Relaxed structures from a DFT study of Se on Mo's site at the top of the slip by 1/2[1-11] on (110) in Mo (Im-3m)

They can include metastable forms and reference structures, such as a clean host or a free molecule. Learned potentials proposed many of the starting structures, and made any amorphous part.

A guest at one site (Mo119Se), relaxed in r2SCAN with the slip held:
120
Lattice="7.2765 -5.1453 0 1.8191 10.2905 0 0.4548 -1.2863 22.4573" pbc="T T T"
Mo 5.456 -3.859 1.027
Mo 1.819 -1.286 1.028
Mo 4.549 -1.287 1.029
Mo 7.276 -1.287 1.026
Mo 0.91 1.287 1.028
Mo 3.638 1.286 1.027
Mo 6.367 1.287 1.029
Mo 2.729 3.859 1.028
Mo 5.457 3.859 1.025
Mo 8.187 3.859 1.028
Mo 1.819 6.432 1.023
Mo 4.548 6.431 1.031
Mo 7.278 -5.145 3.256
Mo 3.64 -2.571 3.26
Mo 6.367 -2.573 3.257
Mo 2.729 0 3.258
Mo 5.457 0 3.259
Mo 8.187 -0.002 3.259
Mo 1.818 2.573 3.256
Mo 4.545 2.573 3.258
Mo 7.276 2.572 3.252
Mo 3.637 5.147 3.252
Mo 6.371 5.143 3.258
Mo 2.727 7.719 3.26
Mo 5.459 -3.865 5.487
Mo 1.82 -1.288 5.483
Mo 4.549 -1.286 5.499
Mo 7.275 -1.286 5.484
Mo 0.909 1.287 5.494
Mo 3.637 1.292 5.486
Mo 6.368 1.291 5.482
Mo 2.727 3.857 5.487
Mo 5.457 3.859 5.49
Mo 8.188 3.862 5.489
Mo 1.819 6.431 5.486
Mo 4.548 6.427 5.483
Mo 7.294 -5.155 7.728
Mo 3.641 -2.585 7.704
Mo 6.346 -2.558 7.7
Mo 2.752 -0.014 7.697
Mo 5.457 0.011 7.704
Mo 8.178 0.005 7.705
Mo 1.801 2.579 7.727
Mo 4.546 2.574 7.712
Mo 7.28 2.575 7.705
Mo 3.631 5.144 7.704
Mo 6.369 5.144 7.713
Mo 2.736 7.715 7.706
Mo 5.466 -3.862 9.939
Mo 1.824 -1.342 9.916
Mo 4.548 -1.289 9.921
Mo 7.272 -1.231 9.918
Se 0.917 1.289 9.901
Mo 3.634 1.281 9.932
Mo 6.367 1.282 9.918
Mo 8.159 3.79 9.934
Mo 2.753 3.926 9.931
Mo 5.453 3.863 9.936
Mo 1.817 6.431 9.948
Mo 4.544 6.441 9.922
Mo 6.849 -3.8 12.304
Mo 3.179 -1.293 12.348
Mo 5.914 -1.274 12.347
Mo 2.241 1.233 12.306
Mo 4.988 1.301 12.344
Mo 5.929 6.415 12.345
Mo 7.716 1.28 12.357
Mo 1.394 3.914 12.385
Mo 4.097 3.852 12.367
Mo 6.821 3.859 12.367
Mo 3.202 6.435 12.357
Mo 2.244 8.95 12.384
Mo 5.013 -2.579 14.558
Mo 7.729 -2.575 14.562
Mo 1.366 0.004 14.563
Mo 4.082 0.006 14.557
Mo 6.812 0.004 14.578
Mo 3.175 2.57 14.56
Mo 5.912 2.573 14.579
Mo 8.645 2.57 14.577
Mo 2.272 5.148 14.577
Mo 5.001 5.145 14.579
Mo 7.741 5.148 14.558
Mo 4.102 7.714 14.576
Mo 6.824 -3.858 16.789
Mo 3.188 -1.286 16.79
Mo 5.906 -1.286 16.789
Mo 2.271 1.287 16.788
Mo 4.997 1.291 16.795
Mo 7.73 1.284 16.799
Mo 1.365 3.857 16.792
Mo 4.093 3.861 16.799
Mo 6.824 3.857 16.798
Mo 3.185 6.432 16.8
Mo 5.918 6.427 16.794
Mo 2.274 9.006 16.792
Mo 5.004 -2.573 19.025
Mo 7.729 -2.573 19.022
Mo 1.366 -0.001 19.024
Mo 4.093 0 19.023
Mo 6.823 -0.001 19.022
Mo 3.182 2.573 19.026
Mo 5.91 2.573 19.025
Mo 8.641 2.572 19.027
Mo 2.273 5.146 19.027
Mo 5.004 5.146 19.027
Mo 7.731 5.146 19.025
Mo 4.093 7.718 19.021
Mo 6.823 -3.858 21.253
Mo 3.184 -1.287 21.254
Mo 5.911 -1.286 21.253
Mo 2.273 1.286 21.253
Mo 5.003 1.286 21.254
Mo 7.73 1.288 21.253
Mo 1.363 3.858 21.254
Mo 4.092 3.858 21.253
Mo 6.822 3.859 21.255
Mo 3.186 6.431 21.255
Mo 5.912 6.433 21.253
Mo 2.275 9.005 21.253

A guest at one site (Mo119Se), relaxed in r2SCAN with the slip held:
120
Lattice="7.2765 -5.1453 0 1.8191 10.2905 0 0.4548 -1.2863 22.4573" pbc="T T T"
Mo 5.456 -3.859 1.026
Mo 1.821 -1.287 1.024
Mo 4.547 -1.289 1.026
Mo 7.281 -1.289 1.029
Mo 0.909 1.285 1.028
Mo 3.635 1.289 1.029
Mo 6.365 1.285 1.021
Mo 2.73 3.861 1.019
Mo 5.461 3.856 1.028
Mo 8.187 3.86 1.028
Mo 1.815 6.435 1.03
Mo 4.548 6.433 1.027
Mo 6.363 -2.57 3.25
Mo 2.733 -0.001 3.247
Mo 6.362 5.146 3.248
Mo 2.732 7.714 3.25
Mo 7.277 -5.146 3.251
Mo 3.638 -2.572 3.27
Mo 5.462 0.006 3.252
Mo 8.185 0 3.254
Mo 1.815 2.567 3.265
Mo 4.548 2.573 3.256
Mo 7.28 2.579 3.264
Mo 3.635 5.14 3.252
Mo 5.449 -3.85 5.471
Mo 1.828 -1.295 5.471
Mo 4.55 -1.283 5.483
Mo 7.274 -1.284 5.483
Mo 0.917 1.294 5.46
Mo 3.64 1.281 5.485
Mo 6.359 1.277 5.476
Mo 2.737 3.869 5.475
Mo 5.455 3.864 5.485
Mo 8.18 3.852 5.462
Mo 1.822 6.43 5.483
Mo 4.545 6.428 5.485
Mo 3.638 -2.573 7.712
Mo 6.36 -2.562 7.699
Mo 2.736 0.001 7.704
Mo 5.459 0.001 7.706
Mo 8.186 0 7.705
Mo 7.258 2.537 7.692
Mo 1.837 2.61 7.692
Mo 4.546 2.574 7.703
Mo 3.637 5.143 7.708
Mo 6.361 5.143 7.704
Mo 2.733 7.708 7.7
Se 7.279 -5.145 7.767
Mo 4.558 -1.299 9.931
Mo 7.269 -1.3 9.915
Mo 0.887 1.32 9.931
Mo 3.63 1.296 9.911
Mo 6.363 1.296 9.935
Mo 5.464 3.84 9.912
Mo 8.213 3.838 9.936
Mo 2.735 3.852 9.941
Mo 1.822 6.447 9.915
Mo 4.537 6.441 9.933
Mo 5.4 -3.872 9.959
Mo 1.875 -1.278 9.96
Mo 5.912 -1.272 12.349
Mo 2.278 1.275 12.341
Mo 5.002 1.272 12.347
Mo 6.819 3.87 12.34
Mo 3.183 6.418 12.347
Mo 6.848 -3.866 12.356
Mo 3.155 -1.289 12.354
Mo 7.733 1.282 12.357
Mo 1.361 3.859 12.356
Mo 4.096 3.878 12.351
Mo 5.942 6.44 12.356
Mo 2.245 9.005 12.364
Mo 5.004 -2.571 14.575
Mo 7.732 -2.573 14.57
Mo 1.367 -0.003 14.573
Mo 4.094 0 14.577
Mo 6.822 0.002 14.575
Mo 3.185 2.569 14.57
Mo 5.91 2.576 14.571
Mo 8.642 2.573 14.571
Mo 2.274 5.143 14.577
Mo 4.999 5.144 14.575
Mo 7.728 5.15 14.576
Mo 4.093 7.715 14.578
Mo 6.821 -3.86 16.794
Mo 3.184 -1.287 16.796
Mo 5.914 -1.286 16.798
Mo 2.274 1.288 16.797
Mo 5.002 1.287 16.796
Mo 7.731 1.286 16.796
Mo 1.365 3.857 16.794
Mo 4.095 3.858 16.797
Mo 6.822 3.857 16.793
Mo 3.183 6.432 16.795
Mo 5.91 6.433 16.798
Mo 2.274 9.005 16.798
Mo 5.003 -2.572 19.025
Mo 7.732 -2.571 19.029
Mo 1.365 -0.001 19.025
Mo 4.094 0.001 19.027
Mo 6.823 0 19.022
Mo 3.183 2.571 19.024
Mo 5.911 2.574 19.028
Mo 8.639 2.572 19.026
Mo 2.275 5.144 19.027
Mo 5.002 5.144 19.024
Mo 7.732 5.146 19.026
Mo 4.092 7.718 19.028
Mo 5.003 1.285 21.248
Mo 1.363 3.858 21.248
Mo 6.822 -3.86 21.253
Mo 3.183 -1.287 21.254
Mo 5.913 -1.286 21.258
Mo 2.274 1.286 21.255
Mo 7.732 1.287 21.253
Mo 4.093 3.86 21.258
Mo 6.821 3.859 21.254
Mo 3.183 6.431 21.252
Mo 5.913 6.432 21.256
Mo 2.273 9.006 21.255

A guest at one site (Mo119Se), relaxed in r2SCAN with the slip held:
120
Lattice="7.2765 -5.1453 0 1.8191 10.2905 0 0.4548 -1.2863 22.4573" pbc="T T T"
Mo 5.452 -3.859 1.019
Mo 1.821 -1.288 1.021
Mo 4.548 -1.286 1.04
Mo 7.274 -1.284 1.022
Mo 0.911 1.286 1.024
Mo 3.643 1.287 1.019
Mo 6.372 1.291 1.026
Mo 2.725 3.853 1.033
Mo 5.457 3.859 1.027
Mo 8.189 3.865 1.035
Mo 1.818 6.432 1.027
Mo 4.544 6.426 1.026
Mo 7.269 -5.153 3.235
Mo 3.634 -2.576 3.25
Mo 6.359 -2.566 3.24
Mo 2.739 -0.009 3.239
Mo 1.825 2.58 3.237
Mo 5.462 0.004 3.25
Mo 8.183 0.001 3.259
Mo 4.551 2.57 3.256
Mo 7.27 2.567 3.25
Mo 6.363 5.149 3.257
Mo 3.644 5.152 3.25
Mo 2.732 7.717 3.258
Mo 5.439 -3.857 5.481
Mo 1.826 -1.295 5.482
Mo 4.549 -1.287 5.484
Mo 7.269 -1.276 5.486
Se 0.907 1.289 5.478
Mo 3.658 1.284 5.48
Mo 6.368 1.285 5.481
Mo 8.165 3.832 5.484
Mo 2.751 3.884 5.483
Mo 5.457 3.858 5.486
Mo 1.819 6.431 5.481
Mo 4.547 6.432 5.482
Mo 7.268 -5.145 7.724
Mo 3.632 -2.575 7.706
Mo 6.362 -2.569 7.722
Mo 2.736 -0.004 7.721
Mo 5.464 0.002 7.706
Mo 8.18 0 7.699
Mo 1.828 2.573 7.725
Mo 4.554 2.566 7.702
Mo 7.274 2.566 7.709
Mo 3.64 5.152 7.71
Mo 6.361 5.152 7.702
Mo 2.734 7.716 7.698
Mo 5.447 -3.859 9.946
Mo 1.822 -1.28 9.929
Mo 4.548 -1.289 9.901
Mo 7.274 -1.29 9.931
Mo 0.912 1.283 9.932
Mo 3.653 1.282 9.944
Mo 6.371 1.29 9.929
Mo 2.723 3.855 9.903
Mo 5.455 3.863 9.92
Mo 8.191 3.864 9.899
Mo 1.817 6.433 9.929
Mo 4.542 6.429 9.929
Mo 1.363 3.864 12.344
Mo 4.093 3.852 12.343
Mo 6.828 3.863 12.343
Mo 2.276 9.001 12.341
Mo 6.821 -3.854 12.362
Mo 3.19 -1.283 12.354
Mo 5.901 -1.289 12.352
Mo 2.272 1.287 12.356
Mo 5.006 1.296 12.366
Mo 7.731 1.281 12.359
Mo 3.184 6.432 12.359
Mo 5.909 6.42 12.364
Mo 5.002 -2.571 14.577
Mo 7.731 -2.574 14.572
Mo 1.365 0 14.576
Mo 4.092 0 14.574
Mo 6.824 -0.003 14.577
Mo 3.182 2.575 14.577
Mo 5.912 2.573 14.575
Mo 8.638 2.574 14.574
Mo 2.276 5.144 14.573
Mo 5.004 5.145 14.577
Mo 7.733 5.143 14.573
Mo 4.092 7.721 14.572
Mo 6.822 -3.858 16.797
Mo 3.183 -1.287 16.798
Mo 5.912 -1.286 16.794
Mo 2.273 1.286 16.797
Mo 5.004 1.287 16.798
Mo 7.733 1.287 16.794
Mo 1.364 3.859 16.799
Mo 4.092 3.858 16.794
Mo 6.821 3.859 16.799
Mo 3.184 6.432 16.798
Mo 5.911 6.43 16.795
Mo 2.274 9.005 16.795
Mo 5.004 -2.572 19.03
Mo 7.732 -2.572 19.026
Mo 1.364 0 19.028
Mo 4.093 -0.001 19.027
Mo 6.822 0.001 19.03
Mo 3.184 2.572 19.028
Mo 5.912 2.573 19.021
Mo 8.641 2.573 19.028
Mo 2.274 5.146 19.021
Mo 5.002 5.146 19.03
Mo 7.731 5.145 19.026
Mo 4.093 7.717 19.027
Mo 7.729 1.284 21.248
Mo 4.094 3.861 21.249
Mo 6.822 -3.86 21.255
Mo 3.184 -1.285 21.254
Mo 5.912 -1.289 21.255
Mo 2.273 1.287 21.255
Mo 5 1.287 21.258
Mo 1.367 3.857 21.258
Mo 6.825 3.857 21.258
Mo 3.182 6.434 21.259
Mo 5.912 6.435 21.255
Mo 2.274 9.004 21.256

A guest at one site (Mo119Se), relaxed in r2SCAN with the slip held:
120
Lattice="7.2765 -5.1453 0 1.8191 10.2905 0 0.4548 -1.2863 22.4573" pbc="T T T"
Mo 5.447 -3.853 1.013
Mo 1.83 -1.294 1.012
Mo 4.551 -1.282 1.024
Mo 7.273 -1.285 1.03
Mo 0.914 1.294 1.01
Mo 3.639 1.284 1.029
Mo 6.36 1.28 1.021
Mo 2.735 3.866 1.021
Mo 5.456 3.861 1.029
Mo 8.182 3.851 1.011
Mo 1.822 6.43 1.029
Mo 4.544 6.428 1.024
Se 7.276 -5.147 3.26
Mo 3.638 -2.572 3.254
Mo 6.361 -2.561 3.255
Mo 2.743 -0.002 3.251
Mo 5.457 -0.001 3.253
Mo 8.186 0.001 3.252
Mo 7.255 2.542 3.253
Mo 1.841 2.603 3.254
Mo 4.548 2.573 3.253
Mo 3.638 5.146 3.254
Mo 6.352 5.148 3.25
Mo 2.735 7.706 3.254
Mo 5.448 -3.849 5.5
Mo 1.828 -1.294 5.498
Mo 4.553 -1.283 5.485
Mo 7.272 -1.285 5.478
Mo 0.917 1.295 5.497
Mo 3.639 1.283 5.479
Mo 6.362 1.279 5.486
Mo 2.734 3.866 5.486
Mo 5.457 3.862 5.479
Mo 8.179 3.851 5.495
Mo 1.822 6.43 5.478
Mo 4.543 6.428 5.485
Mo 7.276 -5.145 7.706
Mo 3.639 -2.573 7.69
Mo 6.367 -2.57 7.711
Mo 2.734 0 7.71
Mo 5.459 0.005 7.704
Mo 8.186 0.001 7.702
Mo 1.816 2.569 7.695
Mo 4.548 2.573 7.704
Mo 7.28 2.575 7.695
Mo 3.635 5.14 7.703
Mo 6.362 5.146 7.71
Mo 2.729 7.715 7.71
Mo 5.457 -3.856 9.924
Mo 1.821 -1.291 9.922
Mo 4.55 -1.291 9.924
Mo 7.279 -1.286 9.919
Mo 0.908 1.287 9.923
Mo 3.629 1.292 9.919
Mo 6.363 1.29 9.936
Mo 2.732 3.859 9.935
Mo 5.466 3.855 9.917
Mo 8.189 3.855 9.923
Mo 1.815 6.43 9.919
Mo 4.546 6.435 9.924
Mo 3.181 -1.29 12.35
Mo 6.816 3.861 12.349
Mo 3.18 6.429 12.349
Mo 6.824 -3.862 12.353
Mo 5.915 -1.284 12.354
Mo 2.281 1.284 12.354
Mo 5.008 1.277 12.356
Mo 7.734 1.289 12.363
Mo 1.363 3.854 12.358
Mo 4.09 3.865 12.357
Mo 5.912 6.434 12.353
Mo 2.27 9.012 12.355
Mo 5.003 -2.572 14.571
Mo 7.732 -2.573 14.577
Mo 1.365 -0.002 14.574
Mo 4.094 0 14.576
Mo 6.823 -0.001 14.574
Mo 3.183 2.571 14.574
Mo 5.91 2.574 14.579
Mo 8.639 2.574 14.574
Mo 2.275 5.146 14.579
Mo 5.002 5.145 14.572
Mo 7.731 5.148 14.576
Mo 4.092 7.717 14.575
Mo 6.821 -3.86 16.796
Mo 3.184 -1.287 16.796
Mo 5.913 -1.286 16.801
Mo 2.274 1.286 16.798
Mo 5.003 1.285 16.792
Mo 7.732 1.288 16.799
Mo 1.365 3.857 16.791
Mo 4.093 3.86 16.801
Mo 6.821 3.859 16.795
Mo 3.183 6.431 16.796
Mo 5.912 6.432 16.8
Mo 2.274 9.005 16.798
Mo 5.001 -2.575 19.027
Mo 7.734 -2.575 19.031
Mo 1.364 -0.001 19.028
Mo 4.091 0.002 19.031
Mo 6.82 -0.001 19.022
Mo 3.184 2.574 19.022
Mo 5.915 2.571 19.031
Mo 8.641 2.573 19.029
Mo 2.271 5.149 19.031
Mo 5.003 5.147 19.028
Mo 7.731 5.145 19.027
Mo 4.094 7.718 19.027
Mo 3.187 -1.287 21.248
Mo 6.818 3.86 21.249
Mo 6.819 -3.856 21.25
Mo 5.917 -1.281 21.255
Mo 2.271 1.282 21.263
Mo 5.002 1.286 21.256
Mo 7.735 1.291 21.262
Mo 1.365 3.859 21.256
Mo 4.088 3.854 21.255
Mo 3.185 6.428 21.25
Mo 5.912 6.431 21.269
Mo 2.274 9.005 21.253

A guest at one site (Mo119Se), relaxed in r2SCAN with the slip held:
120
Lattice="7.2765 -5.1453 0 1.8191 10.2905 0 0.4548 -1.2863 22.4573" pbc="T T T"
Mo 5.442 -3.858 1.026
Mo 1.825 -1.3 1.025
Mo 4.548 -1.287 1.026
Mo 7.268 -1.271 1.027
Se 0.911 1.289 1.021
Mo 3.653 1.285 1.024
Mo 6.366 1.286 1.025
Mo 8.166 3.828 1.026
Mo 2.75 3.889 1.026
Mo 5.457 3.858 1.026
Mo 1.819 6.431 1.026
Mo 4.549 6.432 1.026
Mo 8.182 0.001 3.249
Mo 4.55 2.57 3.25
Mo 6.366 5.148 3.25
Mo 2.733 7.716 3.248
Mo 7.27 -5.153 3.267
Mo 3.635 -2.577 3.255
Mo 6.356 -2.565 3.267
Mo 2.739 -0.007 3.265
Mo 5.46 0.004 3.255
Mo 1.825 2.581 3.265
Mo 7.272 2.566 3.257
Mo 3.643 5.152 3.257
Mo 5.454 -3.858 5.488
Mo 1.819 -1.289 5.486
Mo 4.547 -1.286 5.467
Mo 7.276 -1.282 5.487
Mo 0.91 1.287 5.482
Mo 3.641 1.286 5.487
Mo 6.371 1.292 5.482
Mo 2.724 3.854 5.474
Mo 5.457 3.859 5.481
Mo 8.191 3.863 5.473
Mo 1.819 6.432 5.481
Mo 4.544 6.425 5.481
Mo 7.277 -5.145 7.703
Mo 3.639 -2.57 7.702
Mo 6.367 -2.573 7.704
Mo 2.729 0 7.703
Mo 5.456 -0.002 7.702
Mo 8.188 -0.004 7.699
Mo 1.819 2.573 7.704
Mo 4.544 2.576 7.699
Mo 7.275 2.571 7.71
Mo 3.64 5.147 7.711
Mo 6.371 5.143 7.699
Mo 2.727 7.719 7.7
Mo 5.458 -3.859 9.922
Mo 1.82 -1.286 9.924
Mo 4.547 -1.287 9.919
Mo 7.278 -1.28 9.925
Mo 0.909 1.284 9.922
Mo 3.64 1.287 9.925
Mo 6.365 1.289 9.918
Mo 2.726 3.856 9.926
Mo 5.459 3.861 9.934
Mo 8.186 3.858 9.925
Mo 1.819 6.434 9.934
Mo 4.549 6.425 9.919
Mo 5.913 -1.289 12.349
Mo 5.909 6.43 12.35
Mo 6.821 -3.859 12.353
Mo 3.184 -1.287 12.354
Mo 2.273 1.289 12.355
Mo 5.005 1.287 12.354
Mo 7.734 1.284 12.355
Mo 1.364 3.858 12.361
Mo 4.092 3.859 12.355
Mo 6.822 3.86 12.362
Mo 3.184 6.434 12.361
Mo 2.274 9.005 12.354
Mo 5.004 -2.572 14.578
Mo 7.731 -2.572 14.576
Mo 1.363 0 14.576
Mo 4.094 0 14.574
Mo 6.821 0.001 14.578
Mo 3.184 2.572 14.577
Mo 5.912 2.572 14.571
Mo 8.641 2.572 14.579
Mo 2.275 5.145 14.571
Mo 5.002 5.146 14.58
Mo 7.73 5.145 14.575
Mo 4.093 7.718 14.575
Mo 6.821 -3.859 16.798
Mo 3.184 -1.286 16.797
Mo 5.911 -1.287 16.799
Mo 2.274 1.286 16.797
Mo 5 1.288 16.801
Mo 7.73 1.284 16.791
Mo 1.366 3.856 16.801
Mo 4.094 3.861 16.793
Mo 6.824 3.857 16.801
Mo 3.182 6.434 16.802
Mo 5.913 6.434 16.798
Mo 2.274 9.005 16.799
Mo 5.004 -2.573 19.041
Mo 7.729 -2.569 19.024
Mo 1.365 0 19.027
Mo 4.096 0 19.021
Mo 6.827 0.006 19.028
Mo 3.179 2.567 19.033
Mo 5.912 2.573 19.028
Mo 8.646 2.578 19.036
Mo 2.273 5.145 19.03
Mo 4.998 5.139 19.028
Mo 7.728 5.146 19.022
Mo 4.095 7.713 19.023
Mo 6.811 -3.852 21.241
Mo 3.196 -1.295 21.238
Mo 2.279 1.296 21.24
Mo 4.098 3.866 21.25
Mo 2.267 8.994 21.239
Mo 5.915 -1.281 21.252
Mo 5.003 1.285 21.257
Mo 7.725 1.279 21.251
Mo 1.362 3.86 21.258
Mo 6.821 3.861 21.258
Mo 3.188 6.43 21.258
Mo 5.908 6.427 21.252
